Relaxed surfaces of Sm2NiMnO6 (P21/c)

Miller indices refer to the conventional cell with roughly a = 5.4 Å, b = 5.6 Å, c = 9.3 Å, beta = 124.8°. A slab's termination, or an adsorbate's site, needn't be the most stable one. Unless it was free, the lattice is the bulk crystal's, which may come from another functional.

A (010) slab (4 Mn, 4 Ni, 24 O and 8 Sm atoms, net moment 20 μB), relaxed in RPBE:
40
Lattice="5.3947 0 0 -0.0354 7.7091 0 0 0 26.3488" pbc="T T F"
O 1.892 0.144 7.932
O 1.649 3.692 8.038
O 4.938 2.009 8.715
Sm 2.534 5.836 8.683
Ni 0.189 0.124 8.936
Mn 0.128 3.753 9.043
O 0.305 5.737 9.021
Sm 2.668 1.89 9.172
O 3.819 4.201 9.983
O 3.683 7.329 10.157
O 1.072 0.36 10.724
O 0.98 3.488 10.652
Sm 5.191 5.802 11.363
O 3.171 1.861 11.571
Mn 2.672 0.015 11.748
Ni 2.679 3.827 11.722
O 2.13 5.832 11.837
Sm 0.025 1.898 12.188
O 4.31 4.234 12.949
O 4.195 7.348 12.858
O 1.63 0.38 13.399
O 1.515 3.494 13.49
Sm 2.705 5.752 14.161
O 4.845 1.977 14.512
Mn 5.352 3.869 14.601
Ni 5.358 7.681 14.627
O 0.456 5.716 14.778
Sm 2.511 1.948 14.986
O 3.751 4.214 15.624
O 3.659 7.343 15.697
O 1.003 3.475 16.192
O 1.139 0.347 16.366
Sm 5.348 5.744 17.177
O 3.02 1.882 17.328
Mn 2.808 7.608 17.306
Ni 2.869 3.978 17.413
O 2.223 5.864 17.633
Sm 5.249 1.982 17.666
O 4.329 7.546 18.311
O 4.572 3.998 18.417

A (010) slab with C added as an adsorbate (1 C, 4 Mn, 4 Ni, 24 O and 8 Sm atoms, net moment 20 μB), relaxed in RPBE with the first 28 atoms held:
41
Lattice="5.3947 0 0 -0.0354 7.7091 0 0 0 26.3488" pbc="T T F"
O 1.892 0.144 6.682
O 1.649 3.692 6.788
Sm 2.534 5.836 7.433
O 4.938 2.009 7.465
Ni 0.189 0.124 7.686
Mn 0.128 3.753 7.793
O 0.305 5.737 7.771
Sm 2.668 1.89 7.922
O 3.819 4.201 8.733
O 3.683 7.329 8.907
O 0.98 3.488 9.402
O 1.072 0.36 9.474
Sm 5.191 5.802 10.113
O 3.171 1.861 10.321
Mn 2.672 0.015 10.498
Ni 2.679 3.827 10.472
O 2.13 5.832 10.587
Sm 0.025 1.898 10.938
O 4.195 7.348 11.608
O 4.31 4.234 11.699
O 1.63 0.38 12.149
O 1.515 3.494 12.24
Sm 2.705 5.752 12.911
O 4.845 1.977 13.262
Mn 5.352 3.869 13.351
Ni 5.358 7.681 13.377
O 0.456 5.716 13.528
Sm 2.511 1.948 13.736
O 3.721 4.134 14.403
O 3.65 7.341 14.44
O 1.035 3.461 14.956
O 1.178 0.455 15.128
Sm 5.271 5.848 15.908
Ni 2.795 4.172 16.23
Mn 2.715 7.59 16.218
Sm 5.26 2.062 16.452
O 2.066 5.896 16.561
O 2.809 2.082 16.651
O 4.531 4.076 17.124
O 4.33 7.621 17.058
C 2.072 1.319 17.355

A (010) slab with C added as an adsorbate (1 C, 4 Mn, 4 Ni, 24 O and 8 Sm atoms, net moment 18 μB), relaxed in RPBE with the first 28 atoms held:
41
Lattice="5.3947 0 0 -0.0354 7.7091 0 0 0 26.3488" pbc="T T F"
O 1.892 0.144 6.682
O 1.649 3.692 6.788
Sm 2.534 5.836 7.433
O 4.938 2.009 7.465
Ni 0.189 0.124 7.686
Mn 0.128 3.753 7.793
O 0.305 5.737 7.771
Sm 2.668 1.89 7.922
O 3.819 4.201 8.733
O 3.683 7.329 8.907
O 0.98 3.488 9.402
O 1.072 0.36 9.474
Sm 5.191 5.802 10.113
O 3.171 1.861 10.321
Mn 2.672 0.015 10.498
Ni 2.679 3.827 10.472
O 2.13 5.832 10.587
Sm 0.025 1.898 10.938
O 4.195 7.348 11.608
O 4.31 4.234 11.699
O 1.63 0.38 12.149
O 1.515 3.494 12.24
Sm 2.705 5.752 12.911
O 4.845 1.977 13.262
Mn 5.352 3.869 13.351
Ni 5.358 7.681 13.377
O 0.456 5.716 13.528
Sm 2.511 1.948 13.736
O 3.771 4.218 14.436
O 3.677 7.298 14.407
O 0.919 3.466 15.032
O 1.047 0.305 15.132
Sm 5.214 5.847 15.75
O 2.986 1.86 16.06
Mn 2.666 7.606 16.229
Sm 5.203 1.773 16.253
Ni 2.658 3.955 16.409
O 2.018 5.855 16.414
O 4.306 7.489 17.127
C 3.102 3.958 18.114
O 3.272 4.018 19.263

A (111) slab (8 Mn, 8 Ni, 48 O and 16 Sm atoms, net moment 40 μB), relaxed in r2SCAN+U:
80
Lattice="7.6832 0 0 -0.3029 10.7994 0 0 0 25.8777" pbc="T T F"
O -0.179 7.25 7.858
O 0.234 1.786 7.95
O 3.678 3.656 7.958
O 3.602 8.992 7.974
O 5.576 10.612 8.481
Sm 1.674 8.099 8.818
Sm 5.696 8.164 8.756
Ni 0.123 0.099 8.94
Mn 3.858 5.113 8.944
Ni -0.004 5.54 8.858
O 2.05 5.754 8.94
Sm 2.073 2.434 9.041
Sm 6.069 2.581 8.956
O 5.758 4.906 8.951
Mn 3.808 10.524 8.959
O 1.866 10.681 9.22
O 4.194 1.457 9.788
O 0.42 3.765 10.047
O 4.267 6.801 9.951
O 7.323 9.152 10.069
O 7.349 1.188 10.524
O 3.6 4.26 10.524
O 4.078 9.676 10.539
O 7.455 6.474 10.609
O 1.851 8.018 11.115
Sm 1.791 5.502 11.394
O 1.976 2.106 11.544
Ni 3.974 2.568 11.541
Sm 5.564 5.466 11.456
Mn 0.124 2.652 11.588
O 5.951 3.138 11.588
Ni 3.839 7.985 11.581
Mn 0.01 8.054 11.615
Sm 2.108 10.608 11.664
Sm 5.877 10.533 11.828
O 5.836 8.038 12.066
O 0.247 9.645 12.632
O 4.395 0.956 12.713
O 0.551 4.106 12.736
O 3.557 6.338 12.721
O 3.396 9.222 13.142
O 7.539 1.572 13.164
O 3.7 3.683 13.246
O 0.39 6.989 13.157
O 5.794 5.29 13.812
Sm 5.753 2.794 14.05
Sm 1.839 2.719 14.214
O 2.274 0.421 14.334
Ni 0.109 5.342 14.297
Mn 3.938 5.273 14.263
O 5.68 10.189 14.29
Mn 3.823 10.675 14.29
Ni -0.027 10.76 14.337
Sm 6.067 7.861 14.422
Sm 2.156 7.825 14.483
O 2.096 5.309 14.763
O 7.552 3.651 15.339
O 4.176 6.853 15.269
O 4.584 1.34 15.353
O 0.347 9.067 15.353
O 4.308 4.175 15.809
O 3.528 9.563 15.831
O 7.364 6.526 15.926
O 0.057 1.071 16.09
O 2.081 2.647 16.658
Sm 2.177 0.094 16.837
Ni 4.127 2.429 16.937
Mn 0.14 2.804 16.919
O 1.897 7.573 16.938
Mn 0.089 8.215 16.934
O 5.872 8.421 16.927
Sm 5.562 10.746 16.921
Ni 3.951 7.788 17.019
Sm 2.274 5.228 17.059
Sm 5.935 5.164 17.122
O 6.054 2.716 17.397
O 4.016 0.742 17.927
O 0.346 4.336 17.904
O 0.269 9.671 17.919
O 4.126 6.078 18.019

A (11-3) slab (8 Mn, 8 Ni, 48 O and 16 Sm atoms, net moment 40 μB), relaxed in r2SCAN+U:
80
Lattice="7.6832 0 0 0.2767 10.8186 0 0 0 25.9977" pbc="T T F"
O 7.445 0.974 8.032
O 3.894 4.662 8.04
O 3.86 9.957 7.954
O 0.223 6.377 8.064
O 6.001 8.178 8.507
Sm 5.846 10.608 8.817
Ni 3.866 2.922 8.934
Sm 1.997 10.706 8.872
O 1.902 2.214 9.02
Mn 7.677 2.487 9.03
O 5.899 3.049 9.013
Sm 5.926 5.398 9.012
Mn 7.744 7.889 9.036
Ni 4.043 8.269 8.955
Sm 2.18 5.553 9.109
O 2.004 8.04 9.293
O 0.42 4.181 9.914
O 7.636 9.617 9.947
O 4.19 6.532 10.104
O 4.254 1.147 10.155
O 7.352 6.944 10.514
O 7.467 1.655 10.627
O 4.399 9.279 10.643
O 3.586 3.867 10.683
O 2.006 0.015 11.156
Sm 1.848 2.521 11.46
Sm 5.531 2.599 11.535
O 5.816 4.927 11.624
Ni 0.138 5.358 11.605
Ni 0.301 10.768 11.635
Mn 3.854 0.023 11.664
Mn 3.969 5.453 11.669
O 2.122 5.904 11.655
Sm 2.442 8.215 11.721
Sm 6.124 8.31 11.871
O 5.989 10.807 12.136
O 3.582 1.587 12.721
O 4.393 7 12.72
O 0.524 9.086 12.71
O 0.559 3.834 12.858
O 3.704 9.714 13.139
O 0.404 1.142 13.277
O 3.739 4.461 13.288
O 7.554 6.548 13.278
O 5.957 2.741 13.862
Sm 5.822 5.237 14.127
Mn 0.132 2.707 14.334
Sm 1.821 5.333 14.277
O 2.142 7.644 14.342
Mn 0.294 8.094 14.328
Ni 3.962 2.78 14.363
Ni 4.125 8.19 14.393
O 6.131 8.621 14.374
Sm 6.139 0.131 14.463
Sm 2.138 0.208 14.538
O 1.981 2.714 14.842
O 0.677 9.681 15.314
O 4.203 1.074 15.37
O 7.547 4.269 15.355
O 4.595 6.603 15.484
O 7.416 1.582 15.842
O 7.756 7.016 15.894
O 4.31 3.931 16.05
O 3.843 9.367 16.084
O 2.26 5.508 16.705
Sm 2.083 7.994 16.889
Mn 3.993 0.242 16.967
O 2.084 0.515 16.978
Ni 0.22 5.279 17.042
Mn 4.202 5.659 16.961
Sm 6.02 8.15 16.986
O 6.047 10.499 16.985
Sm 2.267 2.842 17.126
Ni 0.398 10.626 17.064
Sm 6.101 2.94 17.181
O 5.945 5.37 17.491
O 4.04 7.171 17.934
O 4.225 1.755 17.966
O 0.403 3.591 18.044
O 0.369 8.886 17.958

A (12-1) slab (10 Mn, 10 Ni, 60 O and 20 Sm atoms, net moment 50 μB), relaxed in r2SCAN+U with the first 34 atoms held:
100
Lattice="7.6083 0 0 0.0264 12.01 0 0 0 27.5845" pbc="T T F"
O 0.376 0.181 11.814
O 3.469 0.318 11.767
Sm 5.738 8.101 11.843
O 1.98 2.539 11.85
O 0.368 6.684 11.955
O 3.462 6.725 12.094
Sm 1.927 4.764 12.487
O 1.87 10.069 12.642
Mn 0.033 10.549 12.744
Ni 3.837 10.549 12.744
O 5.804 11.03 12.846
Sm 5.721 4.325 13
O 4.186 2.364 13.393
O 7.28 2.404 13.532
Sm 1.91 0.988 13.644
O 5.668 6.549 13.637
O 4.179 8.771 13.72
O 7.272 8.908 13.673
Ni 0.026 6.909 13.972
Mn 3.831 6.909 13.972
O 3.482 5.048 14.223
Sm 5.724 0.821 14.299
O 0.389 4.911 14.27
O 1.994 7.269 14.306
O 0.381 11.414 14.411
O 3.475 11.455 14.55
Sm 1.94 9.494 14.943
O 1.857 2.788 15.098
Mn 0.02 3.269 15.2
Ni 3.824 3.269 15.2
O 5.791 3.75 15.301
Sm 5.734 9.054 15.456
O 4.2 7.093 15.849
O 7.293 7.134 15.988
O 1.875 1.213 7.658
Mn 7.592 1.105 7.937
O 5.778 1.612 7.865
Ni 3.907 1.033 7.975
Sm 5.646 6.818 8.333
O 4.136 4.864 8.478
O 7.288 4.969 8.608
O 5.635 9.1 8.572
Sm 1.999 3.672 8.8
O 4.049 11.36 8.922
O 7.48 11.45 8.869
Ni 7.582 9.479 9.095
Mn 3.89 9.474 9.16
O 3.633 7.636 9.329
Sm 5.728 3.408 9.406
O 0.155 7.491 9.388
O 2.015 9.778 9.373
O 0.331 2.205 9.502
O 3.466 2.077 9.619
Sm 1.924 0.041 9.956
O 1.842 5.381 10.222
Ni 3.794 5.793 10.29
Mn 7.616 5.82 10.284
O 5.753 6.212 10.468
Sm 5.782 11.62 10.506
O 4.242 9.672 10.947
Sm 1.886 8.225 11.099
O 7.272 9.682 11.077
O 5.655 1.819 11.18
O 4.134 4.037 11.297
O 7.279 4.196 11.264
Ni 0.016 2.202 11.517
Mn 3.822 2.177 11.534
O 7.219 1.638 16.147
Sm 1.916 5.745 16.057
O 5.673 11.238 16.149
O 4.228 1.487 16.187
Mn 3.846 11.669 16.459
Ni 7.622 11.663 16.49
O 0.38 9.636 16.728
O 3.486 9.788 16.681
O 1.971 0.025 16.812
O 0.389 4.187 16.833
Sm 5.742 5.59 16.814
O 3.461 4.215 16.95
Sm 1.895 2.238 17.485
O 1.89 7.601 17.468
Mn 0.046 7.971 17.658
Ni 3.851 8.009 17.662
O 5.81 8.389 17.696
Sm 5.759 1.722 18.074
O 4.189 11.77 18.338
Sm 1.909 10.393 18.486
O 7.246 11.768 18.535
O 5.702 4.069 18.553
O 4.013 6.214 18.642
O 7.478 6.31 18.601
Mn 3.773 4.324 18.741
Ni 0.067 4.372 18.767
Sm 5.689 10.188 18.94
O 0.181 2.564 18.989
O 3.653 2.551 18.975
O 1.969 4.713 19.229
O 0.382 8.843 19.312
O 3.447 8.969 19.449
Sm 2.031 7.001 19.612

A (10-1) slab (4 Mn, 4 Ni, 24 O and 8 Sm atoms, net moment 20 μB), relaxed in r2SCAN+U:
40
Lattice="5.5344 0 0 0 7.6083 0 0 0 25.7118" pbc="T T F"
O 4.705 3.962 7.909
O 4.465 7.475 8.022
O 2.868 1.873 8.567
Sm 0.152 5.709 8.819
Mn 2.902 0.079 8.942
Sm 5.212 1.995 8.872
Ni 2.957 3.85 8.862
O 2.548 5.797 9.128
O 1.184 0.357 9.841
O 1.123 3.514 10.036
O 3.79 0.276 10.511
O 3.937 3.457 10.562
O 5.333 5.655 11.043
Sm 2.378 1.925 11.412
Ni 5.524 0.008 11.515
Sm 3.007 5.697 11.548
Mn 5.514 3.824 11.555
O 0.105 1.982 12.01
O 1.534 4.214 12.592
O 1.644 7.254 12.635
O 4.411 4.191 13.077
O 4.301 7.231 13.119
O 2.872 1.855 13.702
Mn 2.747 0.013 14.156
Ni 2.757 3.829 14.197
Sm 0.24 5.748 14.164
Sm 5.146 1.912 14.3
O 2.566 5.791 14.669
O 1.17 0.38 15.15
O 1.023 3.561 15.2
O 3.89 0.324 15.676
O 3.951 3.48 15.871
O 5.315 5.649 16.584
Sm 2.445 1.842 16.84
Mn 0.134 3.759 16.77
Ni 0.19 7.595 16.85
Sm 2.919 5.737 16.893
O 0.101 1.964 17.145
O 1.697 3.97 17.69
O 1.938 7.483 17.803

A (010) slab (4 Mn, 4 Ni, 24 O and 8 Sm atoms, net moment 20 μB), relaxed in r2SCAN+U:
40
Lattice="5.3294 0 0 -0.0188 7.6083 0 0 0 26.1325" pbc="T T F"
O 1.868 0.125 7.956
O 1.631 3.657 8.038
O 4.886 1.987 8.742
Sm 2.509 5.758 8.721
Ni 0.143 0.098 8.921
Mn 0.105 3.721 9.017
O 0.268 5.652 8.999
Sm 2.615 1.867 9.142
O 3.788 4.124 9.964
O 3.708 7.268 10.119
O 0.978 3.461 10.585
O 1.093 0.34 10.659
Sm 5.165 5.725 11.336
O 3.112 1.835 11.539
Mn 2.651 0.018 11.677
Ni 2.659 3.781 11.652
O 2.165 5.761 11.724
Sm 0.028 1.872 12.064
O 4.157 7.266 12.783
O 4.268 4.154 12.857
O 1.612 0.35 13.276
O 1.502 3.462 13.349
Sm 2.683 5.676 14.069
O 4.839 1.957 14.408
Mn 5.307 3.822 14.455
Ni -0.015 7.585 14.48
O 0.438 5.639 14.593
Sm 2.51 1.921 14.797
O 3.748 4.144 15.474
O 3.634 7.265 15.548
O 1.053 3.464 16.013
O 1.133 0.32 16.169
Sm 5.27 5.671 16.991
O 2.942 1.848 17.133
Mn 2.761 7.526 17.115
Ni 2.798 3.903 17.211
Sm 5.183 1.953 17.411
O 2.212 5.791 17.391
O 4.286 7.462 18.094
O 4.523 3.93 18.177

A (11-3) slab (8 Mn, 8 Ni, 48 O and 16 Sm atoms, net moment 40 μB), relaxed in r2SCAN+U:
80
Lattice="7.6832 0 0 0.2767 10.8186 0 0 0 26.5201" pbc="T T F"
O 0.284 3.954 7.896
O 3.866 4.546 8.198
O 7.614 6.62 8.222
O 0.32 1.055 8.267
Sm 5.979 5.018 8.811
O 5.946 2.607 8.948
Sm 1.887 5.222 8.943
Mn 0.129 2.7 9.15
O 2.166 7.651 9.227
O 6.073 8.662 9.21
Ni 4.012 2.88 9.259
Ni 4.126 8.041 9.337
Mn 7.877 7.982 9.273
Sm 6.197 0.191 9.436
Sm 1.952 0.338 9.609
O 2.029 2.73 9.655
O 4.137 0.987 10.147
O 0.654 9.646 10.246
O 7.519 4.224 10.403
O 4.707 6.514 10.374
O 7.581 1.525 10.789
O 3.798 9.309 10.801
O 7.713 7.141 10.871
O 4.397 3.842 10.954
O 2.287 5.46 11.331
Sm 2.096 7.932 11.698
Sm 5.801 8.061 11.806
O 6.104 10.405 11.843
Mn 3.989 0.069 11.859
O 2.147 0.552 11.947
Ni 0.29 5.444 11.92
Mn 4.152 5.446 11.878
Sm 2.388 2.921 12.009
Sm 6.24 2.935 12.04
Ni 0.419 10.815 12.008
O 5.983 5.443 12.451
O 4.414 1.623 12.858
O 3.854 7.042 12.932
O 0.517 3.789 13.084
O 0.899 9.259 13.136
O 3.667 4.387 13.384
O 4.049 9.856 13.436
O 0.712 6.604 13.588
O 7.559 1.205 13.663
O 6.266 8.203 14.069
Ni 4.147 2.83 14.513
Sm 2.179 10.725 14.511
Sm 6.009 10.711 14.48
O 2.143 2.275 14.573
Mn 0.414 8.2 14.642
Ni 4.276 8.202 14.6
Mn 0.301 2.758 14.661
O 6.145 3.241 14.677
Sm 6.448 5.585 14.714
Sm 2.47 5.714 14.822
O 2.279 8.185 15.189
O 4.537 6.505 15.649
O 7.852 9.804 15.566
O 4.391 1.302 15.731
O 0.768 4.337 15.719
O 7.543 7.132 16.146
O 4.731 9.422 16.117
O 3.912 4 16.274
O 0.153 1.84 16.373
O 2.26 0.097 16.865
Sm 2.337 2.489 16.911
Sm 5.775 2.636 17.084
Ni 0.44 5.605 17.183
Mn 4.373 5.664 17.247
O 6.176 4.984 17.31
O 2.4 5.994 17.293
Ni 0.555 10.766 17.261
Mn 4.161 0.127 17.37
O 6.027 0.22 17.572
Sm 2.679 8.424 17.577
Sm 6.271 8.628 17.709
O 3.969 1.773 18.253
O 4.636 7.026 18.298
O 0.7 9.1 18.322
O 4.282 9.692 18.624

A (11-1) slab (6 Mn, 6 Ni, 36 O and 12 Sm atoms, net moment 30 μB), relaxed in r2SCAN+U with the first 24 atoms held:
60
Lattice="7.6083 0 0 0.0132 7.6832 0 0 0 26.9009" pbc="T T F"
O 5.654 3.463 11.493
O 0.376 1.708 11.569
O 3.469 1.853 11.569
O 1.857 7.115 11.675
Ni 0.013 3.697 11.925
Mn 3.817 3.697 11.925
Mn 0.02 7.538 11.925
Ni 3.824 7.538 11.925
O 5.778 0.278 12.176
O 4.166 5.541 12.282
O 7.259 5.685 12.281
O 1.98 3.931 12.358
Sm 1.91 1.887 13.561
Sm 1.927 5.835 13.672
O 0.355 0.142 13.781
O 4.186 3.271 13.763
O 3.448 0.136 13.926
O 7.28 3.265 13.908
Sm 5.721 5.255 14.018
Sm 5.724 1.52 14.128
O 5.668 7.159 15.332
O 0.389 5.405 15.408
O 3.482 5.549 15.408
O 1.857 3.129 15.514
O 1.846 3.662 8.039
O 3.846 5.817 7.964
Ni 3.858 3.766 8.129
O 0.037 5.644 8.053
Mn 7.596 3.773 8.215
Ni 0.101 7.576 8.21
Mn 3.737 7.562 8.271
O 4.03 1.701 8.379
O 7.483 1.822 8.445
O 1.979 0.056 8.542
O 5.768 3.778 8.536
Sm 1.865 5.682 9.711
Sm 1.941 2.075 9.78
O 0.297 3.998 10.029
O 4.307 7.338 9.96
Sm 5.756 1.685 10.078
O 3.478 4.073 10.106
O 7.218 7.265 10.067
Sm 5.722 5.425 10.151
Mn 0.012 3.555 15.782
Ni 3.819 3.573 15.772
Ni 0.042 7.367 15.798
Mn 3.822 7.377 15.794
O 5.789 3.952 16.004
O 1.985 0.005 16.151
O 4.16 1.541 16.202
O 7.297 1.685 16.166
Sm 1.88 5.632 17.339
Sm 1.98 1.971 17.405
O 0.395 3.813 17.608
O 4.047 6.924 17.673
Sm 5.816 0.783 17.814
O 3.362 3.834 17.766
O 7.564 6.966 17.877
Sm 5.616 4.43 18.168
O 5.737 2.532 19.071

A (013) slab (10 Mn, 10 Ni, 60 O and 20 Sm atoms, net moment 50 μB), relaxed in r2SCAN+U with the first 37 atoms held:
100
Lattice="5.3294 0 0 -0.0188 18.2633 0 0 0 26.8699" pbc="T T F"
O 1.02 17.964 11.353
Ni 2.674 0.931 11.514
Ni 0 10.063 11.514
O 4.309 2.161 11.675
Sm 5.257 6.457 11.949
O 1.128 11.739 11.903
O 4.851 15.794 11.978
O 2.196 6.9 12.087
Sm 2.583 16.187 12.223
O 3.694 10.988 12.341
O 1.546 2.32 12.53
Mn 0.009 3.446 12.667
Mn 2.665 12.578 12.667
O 3.802 4.573 12.804
O 1.635 14.169 12.993
Sm 2.746 8.969 13.111
O 3.134 18.256 13.247
Sm 0.091 0.436 13.385
O 0.479 9.363 13.356
O 4.201 13.417 13.43
O 1.039 4.732 13.659
Ni 2.674 5.962 13.82
Ni 0 15.094 13.82
O 4.309 7.192 13.98
O 1.128 16.77 14.209
O 4.87 2.562 14.283
Sm 5.257 11.489 14.255
O 2.196 11.932 14.393
Sm 2.602 2.955 14.529
O 3.694 16.019 14.647
O 1.546 7.352 14.835
Mn 0.009 8.478 14.972
Mn 2.665 17.609 14.972
O 3.802 9.604 15.11
O 1.654 0.937 15.298
Sm 2.746 14 15.416
O 3.153 5.024 15.552
O 3.526 1.055 7.842
O 1.068 10.501 7.901
O 1.223 3.679 8.214
O 3.708 12.698 8.232
Mn 2.601 2.586 8.253
Mn 5.26 11.837 8.342
Sm 2.753 17.31 8.643
O 3.172 8.397 8.716
O 0.513 17.674 8.777
O 3.979 3.481 8.938
Sm 0.084 8.596 8.89
O 1.111 12.913 9.126
Ni 0.011 4.968 9.185
Ni 2.755 14.121 9.254
O 4.159 15.536 9.308
Sm 5.167 1.518 9.616
O 1.096 6.662 9.595
O 4.777 10.821 9.746
O 2.113 1.895 9.85
Sm 2.508 11.065 9.805
O 3.812 5.994 10.071
Mn 2.7 7.535 10.25
O 1.536 15.561 10.15
Mn 0.003 16.702 10.294
O 3.796 17.885 10.504
O 1.585 9.122 10.686
Sm 2.715 4.094 10.883
O 3.156 13.205 10.946
O 0.453 4.311 11.027
O 4.213 8.409 11.125
Sm 0.075 13.694 11.101
O 4.206 0.178 15.741
Sm 0.087 5.461 15.678
O 0.473 14.466 15.75
O 1.054 9.748 15.931
Ni 0.05 1.822 16.113
Ni 2.697 10.951 16.075
O 4.273 12.258 16.316
O 1.199 3.526 16.518
O 4.777 7.629 16.624
Sm 5.147 16.601 16.738
O 2.069 16.977 16.691
O 3.797 2.791 16.853
Sm 2.474 8.037 16.939
O 1.555 12.331 16.927
Mn 2.782 4.364 17.337
Mn 0.126 13.461 17.328
O 1.672 5.92 17.58
O 3.844 14.494 17.566
Sm 2.755 0.863 17.679
Sm 0.002 10.276 17.886
O 0.483 1.165 17.984
O 4.397 5.167 17.98
O 3.059 10.289 17.972
Ni 0.098 6.82 18.337
Ni 2.637 15.912 18.256
O 1.294 14.518 18.375
O 3.832 17.318 18.543
Sm 0.198 3.267 18.621
O 0.947 8.438 18.729
Sm 2.84 12.65 18.676
O 2.407 3.385 18.912
O 5.103 12.35 18.885

A (120) slab (10 Mn, 10 Ni, 60 O and 20 Sm atoms, net moment 50 μB), relaxed in r2SCAN+U with the first 36 atoms held:
100
Lattice="9.2784 0 0 3.1777 10.3451 0 0 0 26.9723" pbc="T T F"
Sm 1.581 4.86 11.433
Ni 6.228 0.731 11.705
Ni 7.817 5.904 11.705
Sm 4.775 6.948 11.976
O 10.642 9.487 12.101
O 4.106 4.711 12.229
O 9.155 7.256 12.406
O 6.003 9.275 12.436
Sm 3.186 1.423 12.532
O 7.566 1.944 12.627
O 8.745 4.387 12.74
Mn 9.342 2.578 12.874
Mn 10.931 7.75 12.874
O 0.661 0.768 13.007
O 1.839 3.212 13.12
Sm 6.22 3.732 13.215
O 6.581 6.225 13.311
O 3.428 8.244 13.341
O 5.3 0.444 13.519
O 1.941 6.013 13.646
Sm 7.809 8.553 13.771
Ni 3.178 4.424 14.043
Ni 4.767 9.596 14.043
Sm 7.825 0.295 14.314
O 4.414 2.834 14.439
O 10.334 8.403 14.567
O 2.927 0.604 14.744
O 9.053 2.622 14.774
Sm 9.414 5.115 14.87
O 4.516 5.636 14.965
O 5.695 8.079 15.078
Mn 4.703 1.097 15.212
Mn 6.292 6.27 15.212
O 6.889 4.46 15.345
O 8.068 6.904 15.458
Sm 3.17 7.424 15.553
O 6.406 0.501 7.438
O 2.89 2.086 7.814
Sm 3.146 4.259 8.012
O 7.692 5.043 7.963
O 8.731 7.343 8.231
Mn 7.718 0.257 8.407
O 9.102 1.227 8.393
O 10.049 3.877 8.395
Mn 9.409 5.648 8.358
O 1.939 6.197 8.357
Sm 6.51 6.904 8.563
O 6.647 9.19 8.714
Sm 4.504 1.076 8.888
O 5.322 3.328 8.872
O 11.271 9.055 9.061
Ni 1.55 2.222 9.267
Sm 7.818 3.332 9.443
Ni 3.118 7.345 9.399
O 4.489 5.812 9.576
O 7.126 0.995 9.906
O 2.948 3.567 10.134
O 9.079 5.621 10.156
Sm 9.377 8.135 10.24
O 4.477 8.555 10.279
O 2.398 0.688 10.401
Mn 4.763 4.013 10.515
Mn 6.256 9.263 10.499
O 6.909 7.42 10.693
O 8.03 9.928 10.781
Sm 0.062 0.084 10.913
O 9.583 2.534 10.929
O 6.532 4.526 10.986
O 2.249 7.083 11.178
O 5.008 2.338 11.359
O 3.462 9.797 15.572
O 6.456 1.588 15.673
O 2.307 4.071 15.899
O 8.204 9.693 16.001
Sm 1.477 1.816 16.162
Ni 7.796 2.887 16.38
Ni 9.405 8.086 16.41
Sm 4.751 3.932 16.613
O 10.685 6.474 16.788
O 4.115 1.758 16.896
O 9.211 4.176 16.959
O 6.019 6.349 17.242
O 8.645 1.339 17.393
Sm 6.662 8.849 17.411
O 10.583 9.33 17.645
Mn 3.149 9.947 17.627
Mn 1.675 4.544 17.665
O 1.82 0.084 17.813
Sm 6.205 0.93 17.896
O 6.537 3.324 18.01
O 3.552 8.055 18.043
O 1.916 2.854 18.23
O 3.432 5.053 18.226
O 8.466 7.538 18.246
Sm 7.892 5.245 18.299
Ni 4.501 6.509 18.304
Ni 3.097 1.357 18.575
O 4.408 0.026 18.945
Sm 10.645 7.365 18.851
O 10.018 5.266 19.18

A (011) slab (6 Mn, 6 Ni, 36 O and 12 Sm atoms, net moment 30 μB), relaxed in r2SCAN+U with the first 22 atoms held:
60
Lattice="5.3294 0 0 -0.0188 9.4083 0 0 0 28.8866" pbc="T T F"
Ni 2.674 1.807 12.206
Ni 0 6.511 12.206
O 4.309 2.801 12.949
Sm 2.746 4.775 13.061
O 3.153 0.14 13.256
O 3.694 6.912 13.38
O 1.128 7.781 13.367
O 0.479 4.998 13.468
Sm 0.091 0.459 13.593
O 1.546 2.52 13.772
Mn 0.009 3.435 14.443
Mn 2.665 8.139 14.443
O 3.802 4.349 15.115
Sm 5.257 6.411 15.293
O 4.87 1.871 15.419
O 4.201 8.496 15.52
O 1.635 9.366 15.507
O 2.196 6.73 15.631
Sm 2.602 2.094 15.826
O 1.039 4.069 15.938
Ni 0.019 0.358 16.681
Ni 2.674 5.063 16.681
Ni 2.833 8.017 8.2
O 4.045 9.355 8.348
O 3.172 6.293 8.677
Sm 2.745 1.864 8.817
O 0.54 1.675 9.039
O 3.825 3.75 8.99
O 1.196 4.422 9.017
Sm 0.073 6.345 9.243
O 1.31 8.429 9.207
Mn 5.278 0.173 9.892
Mn 2.703 4.869 9.908
O 3.811 1.136 10.661
Sm 5.313 3.162 10.767
O 4.739 7.988 10.855
O 4.261 5.268 11.041
O 2.275 3.429 11.112
O 1.662 6.094 11.068
O 1.048 0.72 11.423
Sm 2.525 8.224 11.374
O 4.294 6.01 17.406
Sm 2.739 8.061 17.535
O 3.163 3.373 17.726
O 3.705 0.742 17.891
O 1.143 1.626 17.882
O 0.445 8.212 17.888
Sm 0.055 3.692 17.968
O 1.529 5.763 18.203
Mn 5.309 6.667 18.918
Mn 2.673 1.951 19.037
O 3.803 7.53 19.547
Sm 5.325 0.107 19.736
O 4.331 2.195 20.036
O 1.749 3.425 20.013
O 4.804 5.058 19.951
O 2.126 0.644 20.113
Sm 2.543 5.651 20.14
O 0.984 7.296 20.317
Ni 0.065 3.456 20.795
